Relaxed structures from a DFT study of randomly placed Al atoms on Cu sites in Cu (Fm-3m); 5.8 per 100 lattice sites

They can include metastable forms, forms that only their symmetry keeps from distorting, and reference structures, such as a clean host or a free molecule. Many lattices were held, and may come from another functional. Learned potentials proposed many of the starting structures, and made any amorphous part.

A periodic cell (12 Al and 196 Cu atoms), relaxed in PBEsol with the lattice free:
208
Lattice="3.5858 -8.9124 8.9548 3.5801 -7.1309 -10.7444 12.5696 5.3603 0.005" pbc="T T T"
Cu 5.348 -7.129 -8.959
Cu 7.154 -5.364 -8.968
Cu 10.768 -5.341 -8.95
Cu 12.573 -3.575 -8.944
Cu 16.142 -3.56 -8.944
Cu 8.942 -3.536 -8.932
Cu 14.369 -1.779 -8.934
Cu 5.365 -8.912 -7.171
Cu 8.943 -8.893 -7.19
Cu 3.563 -7.148 -7.157
Cu 7.142 -7.122 -7.176
Cu 10.778 -7.133 -7.175
Cu 5.327 -5.372 -7.161
Cu 8.98 -5.358 -7.176
Cu 12.569 -5.357 -7.162
Cu 16.147 -5.344 -7.165
Cu 10.791 -3.575 -7.161
Cu 14.35 -3.574 -7.16
Cu 12.578 -1.779 -7.15
Al 7.113 -3.653 -7.107
Cu 14.366 0.015 -7.147
Cu 5.375 -10.71 -5.399
Cu 8.937 -10.699 -5.373
Cu 7.161 -8.915 -5.391
Cu 10.766 -8.927 -5.367
Cu 5.353 -7.131 -5.37
Al 8.962 -7.123 -5.371
Cu 12.563 -7.128 -5.37
Cu 16.152 -7.117 -5.382
Cu 3.577 -5.351 -5.366
Cu 14.357 -5.353 -5.375
Cu 10.781 -5.341 -5.375
Cu 8.981 -3.573 -5.363
Cu 12.574 -3.574 -5.367
Cu 16.14 -3.569 -5.379
Cu 7.174 -1.775 -5.36
Cu 14.359 -1.79 -5.37
Cu 12.576 0.018 -5.367
Cu 7.144 -5.367 -5.338
Cu 5.343 -3.555 -5.34
Cu 10.814 -1.783 -5.337
Cu 8.95 -12.488 -3.59
Cu 7.161 -10.709 -3.595
Cu 10.742 -10.696 -3.563
Cu 14.386 -10.698 -3.562
Al 5.377 -8.923 -3.584
Cu 8.957 -8.911 -3.58
Cu 12.564 -8.887 -3.564
Cu 16.159 -8.886 -3.588
Cu 3.572 -7.145 -3.572
Cu 7.161 -7.119 -3.559
Cu 10.767 -7.113 -3.583
Cu 14.362 -7.114 -3.582
Cu 17.95 -7.123 -3.592
Cu 16.151 -5.351 -3.583
Cu 5.362 -5.343 -3.567
Cu 8.968 -5.335 -3.565
Cu 12.566 -5.346 -3.58
Cu 7.168 -3.565 -3.576
Cu 10.777 -3.575 -3.574
Cu 14.357 -3.578 -3.581
Cu 3.582 -3.543 -3.564
Cu 5.371 -1.756 -3.578
Cu 8.991 -1.78 -3.583
Cu 12.571 -1.793 -3.568
Cu 7.184 0.029 -3.581
Cu 10.786 0.014 -3.578
Al 14.354 0.015 -3.572
Cu 12.567 1.816 -3.577
Cu 8.938 -14.265 -1.794
Cu 7.163 -12.483 -1.797
Cu 10.745 -12.496 -1.809
Cu 14.35 -12.489 -1.775
Cu 5.386 -10.706 -1.781
Cu 8.92 -10.694 -1.817
Cu 12.569 -10.694 -1.81
Al 16.173 -10.682 -1.781
Cu 7.172 -8.905 -1.784
Cu 10.754 -8.869 -1.82
Cu 14.36 -8.894 -1.797
Cu 17.957 -8.888 -1.786
Cu 5.367 -7.127 -1.775
Cu 8.96 -7.113 -1.789
Cu 12.56 -7.107 -1.791
Cu 16.173 -7.109 -1.79
Cu 3.587 -5.352 -1.782
Cu 7.163 -5.341 -1.784
Cu 10.768 -5.345 -1.787
Cu 14.362 -5.332 -1.789
Cu 5.364 -3.556 -1.782
Cu 8.981 -3.567 -1.783
Cu 12.561 -3.571 -1.784
Cu 16.151 -3.568 -1.773
Cu 1.783 -3.538 -1.787
Cu 3.576 -1.76 -1.787
Al 7.182 -1.764 -1.789
Cu 10.777 -1.784 -1.791
Cu 14.352 -1.806 -1.778
Cu 5.376 0.029 -1.784
Cu 9.003 0.019 -1.795
Cu 12.548 0.007 -1.783
Cu 10.787 1.8 -1.79
Cu 12.566 3.589 -1.791
Al 10.7 -10.642 -0.096
Cu 7.152 -14.264 0.004
Cu 8.943 -12.488 -0.007
Cu 7.172 -10.69 0.007
Cu 14.375 -10.69 0.003
Cu 5.392 -8.912 0.007
Cu 8.945 -8.878 -0.002
Cu 12.56 -8.905 -0.011
Cu 16.179 -8.892 0.023
Cu 3.585 -7.152 0.005
Cu 7.165 -7.119 -0.003
Cu 10.761 -7.118 0.003
Al 14.372 -7.109 0.011
Cu 17.965 -7.112 0.018
Cu 5.371 -5.345 0.002
Cu 8.97 -5.347 0
Cu 12.552 -5.334 0.014
Cu 16.175 -5.324 0.015
Cu 7.172 -3.565 0.002
Cu 10.766 -3.57 0.004
Cu 14.355 -3.57 0.016
Cu 3.572 -3.547 -0.007
Cu 1.778 -1.765 0.003
Cu 5.369 -1.758 0.002
Cu 8.994 -1.771 0.003
Cu 12.549 -1.795 0.008
Cu 3.571 0.009 -0.005
Cu 7.193 0.028 0.004
Cu 10.777 0.007 0.005
Al 14.353 0.003 0.013
Cu 5.382 1.787 0.014
Cu 8.996 1.785 0.006
Cu 12.561 1.801 0.006
Cu 10.788 3.567 0.006
Cu 7.166 -12.469 1.802
Cu 5.395 -10.675 1.798
Cu 8.959 -10.685 1.794
Cu 7.178 -8.892 1.795
Cu 10.764 -8.897 1.794
Cu 14.397 -8.876 1.814
Cu 5.374 -7.133 1.787
Cu 8.968 -7.115 1.795
Cu 12.559 -7.119 1.806
Cu 16.185 -7.093 1.816
Cu 3.584 -5.357 1.791
Cu 7.167 -5.361 1.775
Cu 10.765 -5.347 1.799
Cu 14.361 -5.328 1.813
Cu 1.787 -3.558 1.795
Cu 5.344 -3.557 1.755
Cu 8.981 -3.566 1.773
Cu 12.556 -3.566 1.803
Cu 16.159 -3.556 1.801
Cu 3.569 -1.765 1.782
Cu 7.184 -1.76 1.765
Cu 10.771 -1.785 1.798
Cu 14.352 -1.795 1.803
Cu 5.381 0.011 1.777
Cu 8.99 0.005 1.792
Cu 12.555 0.003 1.803
Cu 10.78 1.784 1.798
Al 12.647 -10.638 1.854
Al 7.113 -3.559 3.518
Cu 5.391 -12.452 3.588
Cu 7.171 -10.67 3.588
Cu 5.385 -8.897 3.58
Cu 8.971 -8.897 3.582
Cu 12.574 -8.879 3.613
Cu 3.578 -7.141 3.577
Cu 7.174 -7.121 3.585
Cu 10.763 -7.117 3.588
Cu 14.374 -7.105 3.597
Cu 5.363 -5.365 3.573
Cu 8.97 -5.331 3.587
Cu 12.565 -5.346 3.588
Cu 16.162 -5.318 3.592
Cu 3.581 -3.564 3.564
Cu 10.784 -3.567 3.584
Cu 14.353 -3.558 3.59
Cu 8.981 -1.796 3.582
Cu 12.564 -1.777 3.586
Cu 10.772 -0.002 3.584
Cu 14.362 0.003 3.574
Cu 5.379 -10.669 5.373
Cu 7.173 -8.894 5.374
Cu 5.374 -7.128 5.369
Cu 8.965 -7.123 5.374
Cu 12.582 -7.117 5.379
Cu 3.583 -5.355 5.354
Cu 10.789 -5.365 5.382
Cu 7.171 -5.338 5.378
Cu 14.362 -5.329 5.374
Al 9.031 -3.569 5.44
Cu 12.57 -3.559 5.372
Cu 16.152 -3.546 5.37
Cu 10.79 -1.761 5.381
Cu 14.357 -1.769 5.366
Cu 5.368 -8.904 7.16
Cu 3.578 -7.131 7.152
Cu 7.162 -7.131 7.163
Cu 10.78 -7.125 7.173
Cu 8.979 -5.374 7.182
Cu 12.58 -5.354 7.167
Cu 14.369 -3.55 7.152
Cu 16.144 -3.552 8.954

A periodic cell (12 Al and 196 Cu atoms), relaxed in PBEsol with the lattice free:
208
Lattice="3.5867 -7.1446 -10.7368 -10.7422 3.5772 -7.1551 7.1644 10.7234 -3.5862" pbc="T T T"
Cu 0.018 7.153 -21.46
Cu -1.75 3.598 -19.705
Cu 0.03 5.371 -19.683
Cu -5.351 -1.765 -17.907
Cu -3.533 0.017 -17.879
Cu -1.754 1.819 -17.891
Al -3.612 3.583 -17.947
Cu 0.042 3.592 -17.902
Cu -1.765 5.36 -17.89
Cu 1.82 5.378 -17.909
Cu 0.029 7.149 -17.917
Cu -5.342 -3.558 -16.113
Cu -7.145 -1.782 -16.101
Cu -3.552 -1.77 -16.11
Cu -5.347 0 -16.094
Cu -1.763 0.017 -16.1
Cu -3.547 1.813 -16.093
Cu 0.04 1.784 -16.098
Cu 3.544 1.798 -16.117
Cu 1.796 3.596 -16.105
Cu 5.357 3.554 -16.112
Cu -3.564 5.354 -16.105
Cu 0.043 5.398 -16.1
Cu 3.589 5.361 -16.112
Cu -1.779 7.148 -16.111
Cu 1.832 7.154 -16.11
Al 0.025 8.926 -16.12
Al -1.698 3.59 -16.034
Cu -3.561 -3.568 -14.324
Al -0.013 -3.579 -14.318
Cu -5.333 -1.785 -14.325
Cu -1.787 -1.773 -14.314
Cu 1.777 -1.79 -14.311
Cu -7.145 -0.001 -14.321
Cu -3.557 0.011 -14.311
Cu 0.009 0 -14.305
Cu 3.534 -0.009 -14.322
Cu -5.348 1.788 -14.316
Cu -1.759 1.781 -14.29
Cu 1.782 1.791 -14.3
Al 5.289 1.791 -14.256
Cu -3.56 3.585 -14.292
Cu 0.045 3.592 -14.275
Cu 3.548 3.598 -14.305
Cu 7.15 3.554 -14.317
Cu -5.353 5.376 -14.319
Cu -1.768 5.391 -14.293
Cu 1.801 5.386 -14.299
Cu 5.359 5.35 -14.314
Cu 3.589 7.144 -14.306
Cu -3.562 7.155 -14.323
Cu 0.02 7.16 -14.301
Cu -1.783 8.937 -14.319
Cu 1.819 8.937 -14.31
Cu -0.018 -5.382 -12.517
Cu -1.8 -3.583 -12.513
Cu 1.759 -3.575 -12.505
Cu -3.557 -1.785 -12.519
Cu -0.019 -1.786 -12.502
Cu 3.546 -1.789 -12.52
Cu -5.341 0 -12.529
Cu -1.782 0.001 -12.509
Cu 1.759 -0.004 -12.506
Cu 5.342 -0.021 -12.536
Cu -7.139 1.783 -12.54
Cu -3.561 1.791 -12.524
Cu 0.006 1.791 -12.503
Cu 3.529 1.799 -12.491
Cu 7.167 1.809 -12.521
Cu -5.353 3.58 -12.533
Cu -1.774 3.585 -12.517
Cu 1.787 3.592 -12.496
Cu 5.351 3.593 -12.508
Cu 8.963 3.569 -12.529
Cu 7.152 5.345 -12.526
Cu -3.566 5.373 -12.529
Cu 0.009 5.381 -12.509
Cu 3.573 5.37 -12.508
Cu 5.366 7.133 -12.52
Cu -5.342 7.157 -12.541
Cu -1.782 7.163 -12.521
Cu 1.799 7.16 -12.513
Cu -3.561 8.938 -12.536
Cu 0.009 8.939 -12.523
Cu 3.592 8.926 -12.52
Cu -1.787 10.72 -12.537
Cu -8.952 1.776 -10.753
Cu -5.348 5.368 -10.75
Cu 8.96 5.354 -10.76
Cu 7.162 7.133 -10.753
Cu 1.77 -5.373 -10.713
Cu -0.023 -3.591 -10.715
Cu 3.579 -3.583 -10.732
Cu -1.796 -1.796 -10.718
Cu 1.764 -1.805 -10.711
Cu 5.377 -1.798 -10.702
Cu -7.147 -0.005 -10.743
Cu -3.569 0 -10.73
Cu -0.016 0 -10.711
Al 3.562 -0.005 -10.715
Cu -5.35 1.788 -10.748
Cu -1.791 1.793 -10.733
Cu 1.762 1.8 -10.704
Cu 5.359 1.813 -10.73
Cu -7.142 3.593 -10.747
Cu -3.571 3.581 -10.745
Cu -0.01 3.588 -10.726
Cu 3.567 3.591 -10.718
Cu 7.173 3.577 -10.735
Cu -1.792 5.373 -10.742
Cu 1.78 5.375 -10.726
Cu 5.371 5.358 -10.73
Cu 3.581 7.144 -10.73
Cu -3.569 7.156 -10.743
Cu -0.004 7.159 -10.737
Cu -5.34 8.947 -10.746
Cu -1.79 8.941 -10.741
Cu 1.793 8.935 -10.738
Cu -3.556 10.73 -10.746
Cu 0.005 10.719 -10.745
Cu -1.785 12.516 -10.738
Al -7.149 1.79 -8.953
Cu -8.947 3.579 -8.95
Cu -5.346 3.584 -8.954
Cu -1.799 3.583 -8.955
Cu -7.128 5.372 -8.95
Cu -3.573 5.371 -8.958
Cu -0.016 5.372 -8.955
Cu 3.579 5.358 -8.954
Cu 7.174 5.357 -8.962
Cu 1.779 7.15 -8.957
Cu 5.38 7.139 -8.966
Cu 8.959 7.139 -8.969
Cu -5.344 7.158 -8.956
Cu -1.794 7.154 -8.957
Cu -3.567 8.946 -8.953
Cu -0.01 8.936 -8.963
Cu 3.581 8.933 -8.971
Cu -7.114 8.953 -8.971
Cu -1.778 10.728 -8.96
Cu 1.785 10.721 -8.968
Cu 0.008 12.513 -8.964
Cu 1.783 -3.588 -8.943
Cu -0.016 -1.798 -8.936
Cu 3.581 -1.801 -8.929
Cu -5.354 -0.008 -8.946
Cu -1.8 -0.002 -8.943
Cu 1.772 -0.003 -8.928
Cu 5.377 0.006 -8.924
Cu -3.572 1.789 -8.95
Cu -0.021 1.796 -8.94
Cu 3.577 1.804 -8.936
Cu 1.775 3.589 -8.944
Cu 5.384 3.578 -8.947
Cu -1.794 -1.799 -7.162
Cu 1.791 -1.804 -7.172
Cu -3.582 -0.006 -7.165
Cu -0.018 0 -7.169
Cu 3.591 0.004 -7.162
Cu -5.363 1.789 -7.162
Cu -1.8 1.792 -7.167
Cu 1.781 1.804 -7.174
Cu -7.153 3.591 -7.161
Cu -3.579 3.583 -7.169
Cu -0.016 3.585 -7.172
Cu 3.586 3.584 -7.17
Cu -5.353 5.371 -7.162
Cu -1.799 5.367 -7.173
Cu 1.772 5.37 -7.171
Cu 5.391 5.364 -7.178
Cu 3.584 7.142 -7.2
Cu 7.177 7.144 -7.181
Cu -3.575 7.156 -7.168
Cu -0.015 7.154 -7.171
Cu -1.794 8.936 -7.173
Cu 1.771 8.939 -7.193
Cu 5.4 8.928 -7.205
Cu -0.012 10.72 -7.174
Cu 3.574 10.726 -7.195
Cu 1.776 12.493 -7.174
Cu 0 -1.802 -5.4
Cu -1.8 -0.004 -5.39
Al 1.793 0.005 -5.383
Cu -3.591 1.784 -5.394
Cu -0.016 1.798 -5.386
Cu 3.598 1.8 -5.39
Cu -5.375 3.58 -5.385
Cu -1.8 3.58 -5.386
Cu 1.775 3.576 -5.385
Cu -3.583 5.373 -5.378
Cu -0.024 5.361 -5.384
Al 3.585 5.374 -5.378
Cu -1.801 7.141 -5.38
Cu 5.412 7.146 -5.384
Cu 1.763 7.177 -5.388
Al 3.626 8.929 -5.443
Cu 7.176 8.939 -5.383
Cu 5.361 10.709 -5.381
Cu -0.007 -0.014 -3.604
Cu -1.808 1.776 -3.605
Cu 1.793 1.805 -3.571
Cu -0.014 3.576 -3.576
Cu 3.611 3.568 -3.605
Cu 1.772 5.381 -3.608
Cu 3.586 7.181 -3.587
Cu 5.398 8.941 -3.581
Al -0.062 1.746 -1.792
Al 1.853 3.649 -1.793

A periodic cell (12 Al and 196 Cu atoms), relaxed in PBEsol with the lattice free:
208
Lattice="0.0057 7.1528 10.7734 0.0044 -10.7226 7.1778 14.2889 -0.0005 0.0079" pbc="T T T"
Cu 0.008 -1.779 1.789
Cu 3.589 -1.776 1.789
Cu 7.144 -1.774 1.793
Al 10.698 -1.784 1.796
Cu 1.796 0.005 1.79
Cu 5.369 0.007 1.796
Cu 8.917 0.017 1.798
Cu 12.506 0 1.795
Cu 12.507 -5.353 3.598
Cu 0.002 -3.566 3.572
Cu 3.581 -3.56 3.566
Cu 7.145 -3.567 3.579
Cu 10.712 -3.57 3.601
Cu 1.804 -1.771 3.57
Cu 5.37 -1.781 3.581
Cu 8.913 -1.783 3.602
Cu 12.498 -1.777 3.593
Cu 0.004 0.012 3.578
Cu 3.589 0.001 3.58
Cu 7.145 0.007 3.595
Cu 10.705 -0.002 3.612
Cu 1.808 1.771 3.596
Cu 5.364 1.791 3.591
Cu 8.937 1.778 3.622
Cu 12.485 1.763 3.611
Cu 5.341 -7.151 5.338
Cu 3.579 -5.357 5.347
Cu 1.79 -7.152 5.359
Cu 12.507 -7.151 5.373
Cu 8.934 -7.148 5.357
Cu 0.003 -5.359 5.363
Cu 10.712 -5.363 5.377
Cu 7.14 -5.348 5.36
Cu 1.795 -3.573 5.351
Cu 5.364 -3.572 5.362
Cu 8.925 -3.582 5.379
Cu 12.497 -3.57 5.377
Al 0.012 -1.762 5.374
Cu 3.589 -1.778 5.366
Cu 7.137 -1.797 5.38
Cu 10.703 -1.791 5.392
Cu 1.818 0.011 5.381
Cu 5.362 0 5.369
Cu 8.915 -0.006 5.396
Cu 12.487 0.002 5.396
Cu 0.005 1.751 5.42
Cu 3.596 1.783 5.387
Cu 7.137 1.795 5.387
Cu 10.707 1.785 5.409
Cu 1.811 3.562 5.41
Cu 12.492 3.566 5.436
Al 7.103 -7.151 7.117
Cu 5.355 -8.959 7.17
Cu 1.784 -8.943 7.173
Cu 8.936 -8.921 7.174
Cu 12.507 -8.939 7.174
Al 3.567 -7.151 7.174
Cu 10.739 -7.151 7.169
Cu 14.283 -7.155 7.159
Cu 1.783 -5.354 7.151
Cu 8.941 -5.374 7.179
Cu 12.494 -5.351 7.157
Cu 5.358 -5.345 7.173
Al 3.57 -3.56 7.175
Cu 7.152 -3.586 7.179
Cu 10.713 -3.574 7.174
Cu 14.286 -3.545 7.161
Cu 1.801 -1.773 7.179
Cu 5.375 -1.795 7.178
Cu 8.916 -1.809 7.169
Cu 12.486 -1.781 7.188
Cu 3.609 -0.002 7.181
Cu 7.113 -0.001 7.154
Cu 10.707 -0.004 7.174
Cu 14.286 0.005 7.203
Cu 1.816 1.782 7.187
Cu 5.364 1.796 7.18
Cu 8.913 1.804 7.17
Cu 12.491 1.779 7.202
Cu 0.011 3.555 7.186
Cu 3.592 3.571 7.188
Cu 7.138 3.586 7.177
Cu 10.707 3.575 7.2
Al 14.289 -5.303 8.934
Al 8.86 -0.004 8.925
Cu 3.58 -8.939 8.977
Cu 7.149 -8.915 8.979
Cu 10.738 -8.949 8.983
Cu 14.292 -8.945 8.972
Cu 1.767 -7.149 8.985
Cu 5.355 -7.142 8.991
Al 9.002 -7.146 9.04
Cu 12.522 -7.148 8.984
Cu 3.568 -5.36 8.999
Cu 7.157 -5.375 8.983
Cu 10.745 -5.344 8.988
Cu 1.8 -3.553 8.994
Cu 5.368 -3.591 8.996
Cu 8.939 -3.579 8.984
Cu 12.489 -3.55 8.981
Cu 3.606 -1.784 9.006
Cu 7.129 -1.815 8.986
Cu 10.704 -1.775 8.986
Cu 14.288 -1.79 8.997
Al 1.803 -0.001 8.99
Cu 5.378 0 8.989
Cu 12.509 -0.001 8.987
Cu 0.005 1.794 8.984
Cu 3.607 1.793 8.992
Cu 7.123 1.812 8.978
Cu 10.703 1.769 8.983
Cu 1.816 3.566 8.983
Cu 5.364 3.593 8.984
Cu 8.921 3.576 8.98
Cu 12.493 3.565 8.982
Al 0.015 5.356 8.966
Cu 3.585 5.366 8.977
Cu 7.144 5.368 8.972
Cu 10.708 5.361 8.981
Cu 3.575 -7.153 10.781
Cu 7.153 -7.144 10.797
Cu 10.756 -7.142 10.814
Cu 1.774 -5.365 10.786
Cu 5.369 -5.363 10.781
Cu 12.523 -5.352 10.796
Cu 8.948 -5.339 10.797
Cu 0.005 -3.562 10.799
Cu 3.581 -3.577 10.795
Cu 7.155 -3.579 10.788
Cu 10.726 -3.564 10.792
Cu 1.798 -1.787 10.799
Cu 5.372 -1.795 10.794
Cu 8.93 -1.777 10.788
Cu 12.517 -1.797 10.798
Cu 3.598 0.008 10.799
Cu 7.131 0.002 10.796
Al 10.773 0.006 10.842
Cu 14.29 0.004 10.795
Cu 1.801 1.798 10.788
Cu 5.369 1.801 10.788
Cu 8.923 1.778 10.778
Cu 12.522 1.807 10.789
Cu 0.015 3.575 10.781
Cu 3.589 3.586 10.783
Cu 7.146 3.587 10.776
Cu 10.711 3.564 10.768
Cu 1.807 5.366 10.78
Cu 5.37 5.377 10.772
Cu 8.921 5.367 10.763
Cu 12.504 5.357 10.773
Cu 3.58 7.15 10.769
Al 14.286 -7.215 10.854
Cu 5.362 -7.142 12.565
Cu 8.941 -7.136 12.575
Cu 0.008 -5.361 12.597
Cu 3.584 -5.364 12.563
Cu 7.151 -5.355 12.571
Cu 10.724 -5.348 12.587
Cu 1.796 -3.578 12.575
Cu 5.368 -3.58 12.572
Cu 8.939 -3.569 12.585
Cu 12.51 -3.574 12.595
Cu 0.01 -1.784 12.581
Cu 3.585 -1.79 12.572
Cu 7.152 -1.792 12.579
Cu 10.724 -1.796 12.6
Cu 1.793 0.003 12.571
Cu 5.367 0 12.581
Cu 8.929 0.003 12.596
Cu 12.533 0.008 12.609
Cu 0.014 1.794 12.575
Cu 3.586 1.799 12.569
Cu 7.147 1.794 12.571
Cu 10.721 1.808 12.593
Cu 1.801 3.586 12.568
Cu 5.373 3.591 12.566
Cu 8.921 3.576 12.568
Cu 12.513 3.58 12.576
Cu 3.573 0 14.337
Cu 1.797 1.796 14.348
Cu 5.367 1.799 14.344
Cu 1.816 -5.366 14.357
Cu 5.363 -5.359 14.356
Cu 8.933 -5.36 14.367
Cu 12.499 -5.362 14.373
Cu 0.013 -3.567 14.36
Cu 3.584 -3.579 14.35
Cu 7.15 -3.582 14.357
Cu 10.721 -3.574 14.379
Cu 1.799 -1.792 14.353
Cu 5.365 -1.797 14.35
Cu 8.935 -1.792 14.367
Cu 12.512 -1.79 14.375
Cu 0.016 0.001 14.365
Cu 7.148 0.001 14.355
Cu 10.727 0.006 14.365
Cu 8.931 1.798 14.361
Cu 5.365 -3.578 16.144
Cu 0.014 -1.785 16.146
Cu 3.583 -1.794 16.135
Cu 7.145 -1.8 16.132
Cu 1.809 -3.567 16.151
Cu 8.934 -3.571 16.153
Cu 12.505 -3.566 16.16
Cu 10.721 -1.779 16.151
Cu 0.01 -3.571 17.946
Cu 7.158 -3.566 17.945
Cu 10.72 -3.564 17.94
